Relaxed structures: AlZn on amorphous Al2O3

The learned potential PET-MAD made the oxide and the electrode by melting and quenching. DFT then relaxed the atoms toward forces of 0.1 eV/Å.

A periodic stack of oxide and electrode (Al96O87Zn38), relaxed in r2SCAN:
221
Lattice="10.5 0 0 0 10.5 0 0 0 28.3862" pbc="T T T"
O 8.723 2.099 0.111
O 0.658 6.386 0.241
Al 1.464 2.677 0.378
O 8.903 5.475 0.352
O 6.248 6.437 0.446
O 8.69 8.039 0.511
Al 8.191 9.844 0.461
O 4.111 9.918 0.507
O 3.181 2.268 0.701
Al 4.483 1.042 0.795
O 0.055 3.676 0.922
O 1.577 9.075 1.03
Al 4.921 5.476 1.11
O 0.783 1.141 1.353
O 3.288 5.974 1.447
Al 7.267 7.481 1.373
O 6.712 9.078 1.521
Al 10.282 5.302 1.564
Al 8.923 2.008 1.877
O 8.326 0.329 1.971
O 5.558 1.042 2.192
O 7.576 3.109 2.481
O 5.601 4.769 2.532
Al 1.809 9.168 2.738
O 0.927 5.898 2.816
Al 6.697 10.252 2.807
Al 2.605 6.166 3.023
O 7.232 6.729 2.969
Al 0.797 0.98 3.125
Al 7.463 4.841 3.062
O 9.214 5.169 3.151
Al 6.231 2.239 3.261
O 10.011 2.214 3.296
O 2.492 0.179 3.384
O 0.201 9.733 3.429
O 2.551 7.827 3.68
O 3.127 4.871 4.079
O 5.889 9.092 4.114
O 7.03 0.936 4.196
Al 4.948 4.649 4.184
O 4.93 2.869 4.261
Al 10.416 5.839 4.274
Al 6.408 7.409 4.348
O 6.893 4.507 4.734
O 5.07 6.343 4.828
O 1.19 1.641 4.981
Al 10.339 2.761 4.953
O 0.22 7.396 5.107
Al 10.382 9.177 5.067
Al 2.412 0.422 5.156
O 0.567 4.415 5.215
Al 2.208 7.892 5.501
Al 5.142 9.725 5.647
O 4.066 0.663 5.736
Al 2.332 4.601 5.704
Al 7.657 0.951 5.842
O 8.826 2.439 5.804
O 7.34 7.424 5.833
O 1.519 9.504 5.787
Al 4.695 2.334 5.949
O 8.997 9.928 5.857
Al 7.52 3.634 6.119
O 3.981 8.454 6.091
O 2.635 6.308 6.248
O 6.402 2.294 6.422
O 3.531 3.553 6.409
Al 4.371 6.763 6.411
O 6.601 10.085 6.595
Al 7.89 8.876 6.774
O 7.986 4.814 7.324
Al 7.295 6.442 7.424
O 5.507 6.334 7.642
O 8.201 7.796 8.086
Zn 3.22 3.516 8.75
Zn 0.636 3.687 8.965
Al 8.457 3.899 8.969
Zn 5.798 3.438 9.271
Al 4.914 5.737 9.363
Zn 7.008 1.393 9.519
Zn 9.535 1.619 9.595
Zn 1.698 1.525 9.666
Al 4.334 1.451 9.876
Zn 2.269 5.449 9.995
Zn 9.017 7.771 10.041
Al 0.155 9.904 10.19
Zn 2.762 9.774 10.286
Zn 5.312 9.687 10.382
Al 10.036 5.438 10.511
Zn 1.051 7.545 10.492
Al 6.512 7.536 10.779
Al 7.976 10.002 10.894
Al 7.156 4.938 11.028
Al 3.686 7.469 11.032
Zn 2.945 3.328 11.643
Al 0.329 2.928 11.696
Zn 5.525 2.889 11.794
Al 8.041 2.299 11.944
Zn 4.627 5.234 12.336
Zn 1.953 0.913 12.352
Zn 4.525 0.64 12.524
Zn 9.936 0.317 12.605
Al 1.63 8.864 12.764
Zn 10.457 6.796 12.96
Zn 5.676 8.794 13.045
Al 9.133 4.529 13.05
Al 7.508 6.786 13.243
Zn 7.539 0.246 13.613
Al 1.514 4.624 13.6
Zn 3.464 7.08 13.774
Al 9.312 8.753 14.169
Al 5.741 2.746 14.334
Zn 9.434 2.19 14.376
Al 3.138 1.615 14.585
Zn 5.704 5.449 14.735
Al 0.867 0.235 14.826
Al 5.293 0.032 14.994
Zn 3.581 4.072 15.227
Al 1.265 7.736 15.254
Zn 10.213 5.333 15.405
Al 7.851 4.04 15.528
Al 5.223 7.956 15.624
Zn 1.162 3.085 15.763
Zn 7.341 1.477 16.038
Zn 7.484 9.35 15.997
Al 7.8 6.703 16.052
Al 3.026 9.773 16.315
Zn 3.249 6.34 16.359
Zn 9.985 9.243 16.699
Zn 9.929 1.387 16.873
Al 5.736 3.521 17.392
Zn 10.226 6.405 17.709
Zn 2.994 3.933 17.791
Al 5.515 10.101 17.83
Zn 8.152 2.897 18.147
Al 0.043 3.969 18.144
Zn 1.453 8.228 18.121
Zn 4.063 1.694 18.284
Al 1.556 1.828 18.392
Al 4.162 7.8 18.438
Zn 6.907 7.939 18.439
Al 7.652 5.457 18.495
Al 8.187 10.393 18.549
Al 4.753 5.327 19.04
Al 2.031 5.914 19.041
Al 2.947 10.081 19.149
Zn 0.228 10.288 19.111
Al 6.365 1.663 19.435
Al 9.411 7.996 19.405
Al 9.829 2.118 20.015
O 4.934 4.957 20.944
Al 6.714 5.508 20.896
O 1.911 5.88 20.866
O 9.622 7.355 21.118
O 6.1 1.642 21.216
Al 3.446 5.528 21.744
O 6.718 7.133 21.687
Al 0.481 6.393 21.826
O 7.408 4.153 21.869
Al 9.17 3.665 22.086
Al 8.295 7.912 22.194
O 7.888 9.575 22.154
Al 6.669 0.244 22.252
Al 6.191 2.96 22.514
O 10.327 4.942 22.608
O 3.897 6.972 22.659
Al 5.389 7.903 22.691
O 5.194 9.735 22.757
O 2.895 4.695 23.236
O 1.128 7.281 23.171
O 7.067 1.581 23.419
O 4.326 2.07 23.453
Al 4.151 0.278 23.834
O 8.825 7.28 23.776
O 9.166 3.289 23.865
O 5.844 3.948 24.023
Al 2.557 6.46 24.091
O 6.155 7.257 24.146
O 2.513 0.17 24.249
Al 3.035 3.208 24.239
Al 0.082 4.349 24.442
Al 8.278 2.029 24.649
O 1.31 2.991 24.645
Al 10.437 7.293 24.631
Al 5.673 5.586 24.66
O 2.818 8.024 25.032
Al 5.443 2.272 25.064
O 0.93 5.808 25.058
O 0.173 9.024 25.115
Al 7.697 7.402 25.21
O 5.234 0.444 25.264
O 4.058 5.9 25.274
Al 1.876 9.476 25.279
O 9.569 1.04 25.37
O 7.746 9.206 25.571
O 3.951 2.995 25.804
Al 0.335 2.222 25.93
O 7.049 2.215 25.86
O 6.868 5.906 25.967
Al 9.365 9.859 25.978
Al 4.048 7.434 26.132
O 9.288 7.118 26.216
O 9.929 3.7 26.325
Al 6.211 9.874 26.316
O 5.314 8.45 26.587
O 1.958 9.745 27.033
O 1.068 1.634 27.359
Al 6.503 5.257 27.517
Al 3.895 3.218 27.606
O 3.12 7.251 27.629
O 7.084 0.156 27.664
Al 7.069 2.026 27.652
O 7.354 3.828 27.743
O 9.714 9.996 27.727
O 2.279 4.146 27.836
O 5.306 2.04 27.946
Al 9.142 3.791 27.942
O 4.835 4.704 27.932
Al 9.618 6.909 27.906
Al 0.829 0.025 28.277
Al 2.275 5.84 28.26
Al 2.928 8.915 28.252

A periodic stack of oxide and electrode (Al96O87Zn38), relaxed in r2SCAN:
221
Lattice="10.5 0 0 0 10.5 0 0 0 27.9711" pbc="T T T"
O 9.81 0.808 0.08
O 7.018 2.312 0.322
O 2.241 1.582 0.382
O 6.66 7.373 0.569
Al 2.004 7.784 0.797
O 2.045 9.622 0.763
Al 8.145 1.049 0.892
Al 0.171 9.782 1.011
O 3.932 7.83 1.068
O 4.997 3.454 1.199
Al 6.815 3.985 1.235
O 0.147 2.967 1.305
Al 1.255 4.451 1.322
O 2.071 6.167 1.567
O 0.346 8.092 1.702
Al 2.276 0.6 1.81
O 10.179 5.191 1.971
Al 7.002 7.049 2.311
O 6.516 5.382 2.394
O 0.692 0.286 2.54
O 8.518 0.492 2.468
O 7.822 3.366 2.542
Al 4.024 3.126 2.648
Al 9.553 3.621 2.554
O 2.51 4.03 2.654
Al 10.273 6.777 2.693
Al 4.269 8 2.786
O 3.548 1.361 2.875
O 8.576 7.197 3.116
O 5.98 8.271 3.131
Al 2.471 5.705 3.208
Al 9.824 0.836 3.554
O 3.927 6.508 3.737
O 3.429 9.248 3.711
O 9.97 2.595 3.95
O 5.079 3.573 4.035
Al 6.954 4.294 3.996
O 1.004 6.325 3.95
Al 3.978 0.386 4.284
O 8.75 4.942 4.465
O 5.735 0.268 4.717
Al 6.181 9.034 4.787
O 6.568 5.932 4.944
Al 8.232 6.646 4.875
O 9.63 10.463 5.108
O 2.544 3.04 5.301
O 7.452 2.991 5.301
Al 4.917 6.383 5.299
Al 9.318 3.525 5.391
O 7.665 8.408 5.384
Al 4.149 3.551 5.615
O 4.849 8.144 5.642
Al 3.131 8.749 5.597
Al 0.787 6.361 5.73
O 9.736 7.219 5.746
O 3.136 0.04 5.819
Al 6.474 1.61 5.863
Al 9.269 8.903 5.938
O 0.4 4.644 6.108
O 2.025 7.556 6.067
O 4.224 5.158 6.287
O 4.858 2.131 6.449
Al 1.264 3.115 6.481
O 10.084 2.333 6.555
Al 9.284 0.793 6.764
O 7.534 0.73 6.917
Al 3.541 1.091 7.272
O 9.708 9.689 7.466
O 2.152 2.162 7.719
Zn 3.901 5.746 8.345
Zn 6.632 10.053 8.639
Zn 5.141 7.936 8.764
Al 9.745 9.23 9.242
Zn 3.986 10.166 9.161
Al 1.712 2.366 9.482
Zn 7.559 7.759 9.512
Zn 9.988 3.805 9.631
Al 1.685 5.188 9.578
Zn 9.944 6.696 9.643
Al 2.636 7.831 9.586
Al 4.223 3.812 10.028
Zn 5.714 1.5 10.127
Zn 1.579 10.187 10.134
Zn 9.99 1.12 10.244
Al 7.882 2.619 10.598
Al 7.983 5.27 10.586
Al 5.459 6.222 10.71
Zn 7.901 10.235 10.929
Al 5.258 9.276 11.176
Al 3.462 1.166 11.341
Al 0.648 8.097 11.625
Zn 2.88 6.317 11.742
Zn 0.031 5.416 11.833
Al 2.304 3.736 12.142
Al 7.523 7.762 12.232
Al 10.266 2.716 12.318
Al 5.406 3.338 12.432
Al 1.006 0.341 12.714
Al 6.128 0.627 13.142
Zn 4.912 7.317 13.193
Zn 3.68 9.77 13.264
Al 7.873 2.784 13.499
Al 8.794 9.957 13.56
Zn 3.455 2.062 13.925
Zn 1.308 6.293 13.972
Zn 3.808 5.062 14.143
Al 6.747 5.369 14.194
Zn 0.588 8.76 14.241
Al 9.763 4.585 14.307
Zn 9.015 7.161 14.348
Al 6.567 8.704 14.829
Al 10.227 1.724 14.958
Zn 3.057 8.082 15.009
Al 5.637 2.805 15.235
Al 1.727 3.661 15.31
Al 2.112 0.274 15.368
Zn 4.84 0.164 15.539
Zn 7.671 0.807 15.628
Zn 5.051 6.609 15.996
Al 8.128 3.43 16.235
Zn 8.987 9.007 16.177
Zn 2.287 6.071 16.42
Al 7.783 6.599 16.705
Zn 1.118 8.721 16.738
Al 10.227 5.05 16.978
Al 3.668 2.56 17.164
Al 5.904 9.043 17.458
Zn 6.008 4.321 17.599
Al 9.826 2.154 17.918
Zn 1.469 0.938 17.992
Zn 3.574 7.685 18.079
Al 3.762 10.436 18.113
Zn 1.605 3.642 18.242
Zn 7.547 0.519 18.311
Al 9.977 7.331 18.445
Zn 9.866 9.98 18.448
Zn 3.821 4.971 18.6
Zn 5.784 6.639 18.646
Al 5.424 1.995 19.011
Zn 7.769 3.16 19.007
Zn 1.65 6.172 19.048
Al 7.731 8.425 19.227
Al 1.674 8.884 19.334
Zn 7.998 5.793 19.429
Al 10.042 4.342 19.731
Al 3.306 0.408 20.7
O 4.775 1.805 20.813
O 7.567 8.629 21.023
O 1.987 9.652 20.989
O 7.497 0.842 21.163
O 10.155 3.433 21.319
O 4.634 4.402 21.343
Al 8.791 2.167 21.41
O 2.355 1.812 21.496
O 9.956 0.772 21.553
O 4.619 9.997 21.732
Al 8.576 9.955 21.66
Al 5.873 0.787 21.798
Al 3.732 3.018 21.803
Al 7.36 7.002 21.806
Al 0.66 10.089 22.022
O 5.492 7.119 22.091
Al 1.11 2.937 22.151
O 9.983 8.816 22.268
O 2.265 4.222 22.434
Al 5.415 5.386 22.448
O 7.173 5.194 22.495
Al 4.625 8.519 22.688
O 8.354 2.539 23.185
O 6.063 1.39 23.394
O 8.157 10.074 23.392
O 7.933 7.41 23.495
O 3.955 2.81 23.649
Al 8.104 4.242 23.636
O 1.094 10.386 23.742
O 3.18 8.469 23.772
O 0.653 2.629 23.862
Al 3.174 4.368 23.923
Al 9.193 8.622 23.888
O 4.69 5.307 24.13
Al 7.702 1.076 24.227
O 5.559 8.868 24.175
O 9.537 4.838 24.502
Al 1.691 8.94 24.576
Al 0.391 1.149 24.766
Al 5.043 1.889 24.774
O 0.198 8.042 24.831
Al 6.896 7.957 24.826
Al 0.45 3.966 25.006
O 7.219 4.259 25.202
O 2.023 4.828 25.188
Al 4.132 9.322 25.202
O 3.966 0.602 25.326
O 9.264 0.773 25.325
O 8.241 8.772 25.63
O 6.555 1.034 25.69
Al 5.573 4.977 25.703
O 6.467 6.655 25.989
O 2.511 9.359 26.081
O 1.352 1.41 26.18
O 4.977 3.262 26.168
Al 8.703 4.51 26.263
O 10.092 3.401 26.499
Al 10.486 7.51 26.523
O 5.157 8.896 26.676
Al 8.941 10.12 26.692
Al 2.518 5.456 26.833
O 9.245 6.28 26.764
Al 2.829 0.571 26.867
O 4.26 5.923 26.896
Al 5.998 10.453 26.98
O 1.576 6.973 27.145
Al 7.622 6.545 27.346
O 10.126 8.979 27.403
Al 0.642 2.3 27.673
Al 5.297 2.453 27.735
O 1.844 4.131 27.7
O 7.501 4.818 27.742
Al 5.011 7.416 27.66
O 4.645 0.823 27.752
O 7.515 10.219 27.823

A periodic stack of oxide and electrode (Al96O87Zn38), relaxed in r2SCAN:
221
Lattice="10.5 0 0 0 10.5 0 0 0 28.489" pbc="T T T"
O 8.855 8.094 0.142
O 0.502 10.223 0.225
O 6.187 7.204 0.382
O 6.359 10.413 0.433
O 8.548 1.497 0.46
Al 7.076 8.706 0.519
Al 6.963 5.711 0.783
Al 9.875 6.88 0.969
Al 10.041 0.822 1.072
Al 3.96 5.802 1.4
Al 2.59 1.155 1.522
O 5.571 4.906 1.632
Al 2.292 8.384 1.62
O 8.446 6.088 1.772
Al 7.412 0.634 1.865
O 0.867 7.263 1.904
O 0.877 1.576 2.061
O 3.486 2.45 2.142
O 2.674 4.997 2.29
O 3.687 7.419 2.301
O 7.28 9.252 2.26
O 2.627 10.028 2.334
O 6.54 2.063 2.355
O 9.15 0.475 2.594
Al 5.952 3.583 2.9
Al 1.427 5.878 3.219
Al 2.978 3.493 3.394
Al 8.543 5.693 3.479
Al 10.452 1.084 3.565
O 10.259 5.268 3.551
O 7.362 4.358 3.839
Al 7.18 8.731 3.925
O 4.6 3.995 4.036
Al 3.902 7.606 4.138
Al 2.598 10.481 4.067
O 8.314 7.302 4.236
O 5.742 7.733 4.344
O 2.018 7.147 4.356
O 1.802 4.332 4.455
O 0.855 10.307 4.482
O 2.905 1.636 4.561
O 10.069 2.436 4.572
O 3.658 9.313 4.825
O 7.36 10.145 4.936
Al 0.124 4.124 4.953
Al 7.508 4.096 5.649
Al 4.498 4.72 5.635
O 4.083 6.436 5.598
O 5.611 2.008 5.657
O 8.988 5.171 5.728
Al 8.828 6.988 5.909
Al 6.964 0.986 5.967
Al 3.93 1.934 5.958
Al 5.778 7.038 6.03
Al 1.516 7.213 6.061
O 10.309 7.91 6.071
Al 0.428 9.616 6.114
O 6.152 5.138 6.19
Al 9.816 2.044 6.35
O 8.074 2.481 6.269
O 3.464 3.587 6.542
Al 3.67 9.397 6.638
O 0.432 3.381 6.661
O 1.983 8.823 6.72
O 10.098 0.428 6.814
O 7.398 7.556 6.768
O 1.519 5.813 7.049
O 5.111 8.465 7.047
O 3.553 0.615 7.124
Al 1.907 4.111 7.32
O 6.816 0.177 7.57
Al 6.717 8.893 7.808
Al 3.141 0.924 8.916
Zn 1.158 5.915 9.148
Al 6.928 0.837 9.254
Zn 3.046 4.181 9.627
Zn 4.972 2.614 9.764
Zn 9.568 7.018 9.803
Al 1.163 2.492 9.926
Zn 5.313 5.174 9.899
Zn 3.187 9.044 9.954
Al 0.765 10.313 9.982
Al 7.329 3.472 10.105
Zn 7.876 8.867 10.085
Zn 9.658 4.367 10.194
Al 5.528 7.858 10.238
Al 9.234 1.481 10.3
Zn 7.497 6.095 10.552
Zn 4.841 0.321 10.781
Al 3.284 6.519 10.775
Zn 1.146 7.872 10.757
Zn 1.325 4.684 11.537
Al 3.31 2.892 11.928
Zn 2.413 0.329 11.99
Al 9.489 8.576 12.059
Al 7.054 10.361 12.138
Zn 5.9 2.497 12.221
Al 4.209 8.847 12.551
Zn 8.446 2.304 12.663
Zn 7.261 4.705 12.793
Zn 5.832 6.769 12.814
Al 10.311 0.508 12.883
Al 9.831 4.612 13.159
Al 0.932 6.933 13.342
Zn 4.797 4.481 13.667
Al 4.616 0.805 13.778
Al 8.38 6.852 13.891
Zn 1.969 1.746 14.036
Al 2.161 4.431 14.043
Al 3.551 6.757 14.33
Al 2.123 9.394 14.362
Al 6.275 8.97 14.475
Zn 8.105 0.428 14.732
Al 6.658 2.842 14.782
Zn 9.878 8.887 14.755
Zn 9.465 2.761 15.039
Al 6.054 6.135 15.81
Al 0.25 0.643 15.868
Al 0.068 5.199 15.911
Al 5.785 0.607 16.232
Al 4.414 3.316 16.166
Al 3.018 0.724 16.251
Zn 1.715 3.111 16.279
Zn 1.574 7.31 16.274
Al 4.18 8.636 16.284
Al 8.666 7.103 16.589
Al 8.05 4.394 16.718
Zn 3.71 5.996 16.956
Zn 8.114 1.521 17.288
Zn 9.198 9.653 17.471
Zn 1.306 9.947 18.135
Zn 5.516 4.446 18.311
Al 0.25 3.602 18.408
Al 5.491 7.682 18.529
Zn 6.751 10.075 18.53
Zn 0.12 7.807 18.626
Zn 5.564 1.973 18.662
Zn 3.116 3.811 18.672
Al 2.805 7.968 18.746
Al 4.082 10.335 18.699
Zn 2.078 1.653 18.754
Zn 1.506 5.766 18.831
Zn 8.04 7.961 19.024
Al 10.007 1.129 19.068
Al 7.911 3.389 19.115
Al 9.507 5.692 19.674
Zn 6.858 5.823 19.777
Zn 3.994 5.942 19.852
O 9.428 0.649 20.69
Al 8.646 9.523 21.153
Al 8.225 1.813 21.454
O 9.604 5.809 21.501
O 10.36 8.859 21.507
O 2.731 9.434 21.735
O 6.895 5.666 21.8
O 3.436 6.171 21.821
O 7.451 0.175 21.98
O 1.453 1.319 22.039
O 4.905 0.956 22.096
O 7.031 3.049 22.12
O 5.359 8.391 22.063
Al 1.12 9.948 22.135
O 9.448 2.991 22.169
Al 8.271 4.516 22.165
Al 3.549 7.954 22.212
Al 9.803 7.385 22.342
Al 3.201 1.347 22.405
O 3.768 3.138 22.421
O 8.17 8.121 22.434
Al 6.646 7.223 22.505
Al 5.887 10.056 22.56
Al 5.479 2.582 22.715
Al 0.531 2.675 22.832
Al 3.072 4.757 22.905
O 1.259 4.336 23.114
O 0.317 7.035 23.788
O 8.717 5.126 23.855
O 3.154 7.779 23.937
O 0.858 9.732 23.864
O 3.114 0.894 24.127
Al 0.047 5.316 24.102
O 6.229 6.872 24.223
O 5.632 9.892 24.296
O 5.736 2.139 24.408
O 3.888 5.1 24.398
O 0.51 2.086 24.488
Al 4.387 6.712 24.708
Al 1.557 0.489 24.944
Al 1.448 8.174 24.879
Al 4.633 0.829 25.037
Al 7.427 5.744 24.99
O 6.503 4.555 25.745
O 0.246 4.772 25.767
Al 5.63 3.132 25.896
Al 5.825 9.041 25.878
O 2.209 9.532 25.913
Al 0.427 2.89 26.117
O 4.06 2.374 26.162
O 8.535 6.377 26.242
O 2.044 6.813 26.178
O 4.697 7.659 26.211
O 10.462 8.566 26.359
O 1.335 1.316 26.585
O 4.981 10.445 26.553
O 7.331 8.867 26.697
Al 8.864 8.057 26.834
O 9.323 3.12 26.875
Al 9.282 4.96 27.102
Al 2.739 2.188 27.237
Al 1.591 5.418 27.242
O 1.768 3.641 27.305
Al 3.309 7.447 27.271
O 6.317 2.289 27.383
Al 1.188 9.453 27.354
Al 7.932 2.768 27.939
Al 5.278 0.899 27.982
O 0.016 5.771 28.168
O 3.223 5.95 28.249
O 7.863 4.538 28.268
O 2.481 8.562 28.358
O 3.49 1.147 28.453

A periodic stack of oxide and electrode (Al96O87Zn38), relaxed in r2SCAN:
221
Lattice="10.5 0 0 0 10.5 0 0 0 27.9902" pbc="T T T"
O 7.895 2.966 0.139
O 8.852 5.511 0.219
O 5.189 3.116 0.405
O 8.15 0.317 0.499
O 5.811 6.527 0.578
Al 4.902 5.011 0.69
Al 7.603 6.75 0.677
O 3.521 8.458 0.883
O 3.13 5.095 0.998
O 4.189 0.692 1.223
Al 1.941 7.474 1.24
Al 0.514 2.004 1.431
Al 6.657 3.048 1.396
O 0.565 6.106 1.411
O 7.334 8.425 1.422
Al 2.604 10.127 1.4
Al 5.374 8.162 1.475
O 1.405 3.395 1.858
O 1.302 8.991 2.021
Al 8.308 0.674 2.188
O 1.78 0.998 2.186
O 6.139 4.517 2.197
O 6.741 1.573 2.422
O 9.612 1.859 2.493
Al 1.957 5 2.46
O 8.101 6.352 2.457
Al 5.164 0.751 2.697
Al 9.87 6.045 2.812
O 2.53 6.725 2.811
O 5.364 9.541 2.78
O 9.045 9.773 2.871
Al 8.195 8.214 3.017
Al 2.466 2.432 3.158
O 5.459 7.17 3.189
O 3.117 4.074 3.497
Al 6.448 5.716 3.549
Al 0.27 9.124 3.507
O 9.834 7.61 3.601
O 4.03 1.624 3.703
O 0.437 5.04 3.768
Al 10.184 1.514 4.149
O 1.208 2.334 4.447
Al 2.868 7.213 4.422
Al 5.62 8.746 4.37
O 7.357 8.234 4.616
O 0.226 10.437 4.687
O 1.536 8.37 4.837
O 8.606 1.256 4.921
O 7.771 5.497 4.853
O 5.403 4.943 4.975
Al 3.73 4.453 5.092
O 4.011 8.413 5.138
O 5.706 0.097 5.171
Al 4.441 1.569 5.468
Al 0.793 5.137 5.513
O 2.542 5.774 5.451
Al 7.076 1.071 5.782
O 6.078 2.522 5.783
Al 6.858 4.231 5.849
Al 8.427 7.128 5.789
Al 2.727 9.405 5.946
O 2.943 0.624 6.046
O 3.386 3 6.018
O 10.265 6.425 6.126
Al 9.525 0.063 6.186
Al 1.733 2.154 6.168
O 9.483 8.79 6.316
Al 0.523 7.983 6.393
O 0.734 3.758 6.612
O 0.112 1.391 6.818
O 8.249 3.678 6.897
O 7.963 0.405 7.158
O 1.855 8.68 7.275
Al 9.843 2.938 7.448
Al 7.16 6.778 8.036
Al 7.691 4.216 8.63
Zn 5.035 7.697 8.906
Al 7.734 0.448 8.952
Zn 5.306 5.128 9.1
Zn 2.886 8.942 9.075
Al 5.641 2.435 9.543
Zn 3.183 1.301 9.652
Al 5.183 10.184 9.664
Zn 9.046 2.556 9.809
Al 9.207 6.501 9.763
Zn 9.547 9.222 9.752
Zn 3.194 3.813 9.915
Zn 3.21 6.364 9.935
Zn 7.186 8.524 10.099
Zn 0.943 5.117 10.22
Zn 1.206 10.38 10.267
Al 1.02 2.511 10.478
Al 1.039 7.739 10.473
Zn 6.972 6.121 11.128
Al 9.478 0.78 11.533
Zn 4.948 7.955 11.485
Al 9.134 4.445 11.565
Zn 7.18 2.267 11.691
Al 5.243 4.14 11.671
Al 3.575 10.453 11.926
Al 9.173 8.499 12.282
Al 6.503 10.16 12.313
Zn 2.959 2.659 12.481
Al 2.973 6.396 12.582
Zn 0.314 6.332 12.694
Al 1.446 8.768 13.134
Zn 0.459 2.354 13.34
Al 5.673 6.307 13.488
Al 7.242 3.981 13.785
Al 4.36 8.752 13.915
Zn 10.067 0.005 13.993
Zn 4.662 1.29 13.97
Al 8.36 6.606 14.021
Zn 2.164 0.563 14.137
Zn 7.599 1.347 14.143
Zn 4.353 4.026 14.192
Zn 1.823 4.479 14.172
Zn 9.813 4.415 14.302
Zn 7.853 9.211 14.453
Zn 3.572 6.526 15.26
Al 0.582 6.94 15.27
Zn 6.141 7.691 15.732
Zn 2.389 8.819 15.727
Al 5.769 10.254 15.763
Zn 8.443 3.166 16.028
Zn 6.006 5.187 16.016
Al 0.462 1.351 16.097
Al 5.688 2.52 16.09
Al 3.25 0.87 16.504
Zn 8.693 7.261 16.509
Al 8.269 0.508 16.648
Al 3.218 4.211 16.731
Zn 10.305 9.335 16.663
Al 0.307 4.559 16.937
Al 2.782 6.79 17.855
Al 4.587 8.848 17.975
Zn 6.862 3.804 18.215
Al 6.653 6.968 18.239
Zn 0.307 7.237 18.25
Zn 1.931 9.298 18.209
Al 5.793 0.749 18.294
Al 1.682 2.499 18.252
Zn 9.421 2.689 18.359
Zn 4.761 5.328 18.598
Zn 4.345 2.851 18.709
Al 8.929 5.466 18.696
Al 8.669 8.708 18.798
Al 0.044 0.354 19.119
Al 3.326 0.545 19.329
Al 7.958 0.799 19.577
O 9.45 5.456 20.415
O 0.251 0.268 21.039
Al 0 6.933 20.983
O 3.036 0.29 21.148
O 7.947 1.281 21.421
O 1.501 8.011 21.528
Al 9.126 4.228 21.566
Al 1.592 9.752 21.564
O 7.396 3.84 21.731
Al 9.651 1.283 21.93
O 10.306 2.968 21.943
O 9.319 7.817 21.915
O 1.063 5.648 21.98
O 4.998 2.578 22.124
Al 3.572 1.53 22.256
Al 6.725 2.285 22.263
O 6.541 6.927 22.471
O 2.647 3.022 22.647
Al 1.173 3.986 22.625
Al 7.185 5.298 22.764
Al 2.159 6.893 22.837
Al 7.965 8.023 22.936
O 8.925 5.156 23.088
O 3.553 5.645 23.106
O 3.696 8.083 23.118
Al 4.204 3.939 23.174
Al 4.966 6.83 23.413
O 1.714 10.123 23.355
O 7.273 9.465 23.541
O 9.522 0.73 23.63
O 5.785 4.79 23.641
O 4.109 0.6 23.729
O 6.722 1.662 23.993
Al 3.323 9.537 23.996
O 0.664 4.436 24.219
Al 9.998 6.024 24.319
Al 7.88 0.313 24.373
O 1.059 7.197 24.395
O 8.462 7.154 24.447
Al 0.536 0.387 24.45
Al 5.096 1.592 24.848
O 4.486 3.245 24.862
O 5.551 6.806 25.102
O 1.062 1.87 25.299
Al 5.333 4.892 25.491
O 3.186 8.883 25.646
Al 0.294 3.54 25.656
Al 7.261 6.849 25.698
Al 1.438 8.261 25.861
O 0.651 9.878 25.853
O 9.687 5.465 25.986
O 7.989 0.232 26.13
O 9.179 2.913 26.072
O 6.996 5.059 26.158
O 4.758 0.799 26.4
Al 1.441 1.033 26.849
O 4.217 4.927 26.846
Al 8.403 4.316 26.917
O 1.067 4.417 27.063
O 7.823 7.771 27.078
Al 4.037 9.539 27.125
Al 8.725 1.528 27.247
O 2.683 2.409 27.392
O 1.206 7.346 27.375
Al 2.726 4.186 27.505
Al 0.077 5.88 27.583
Al 7.383 9.447 27.632
O 2.476 10.354 27.626
O 0.018 1.455 27.841
Al 4.247 1.754 27.817
O 5.629 9.204 27.76
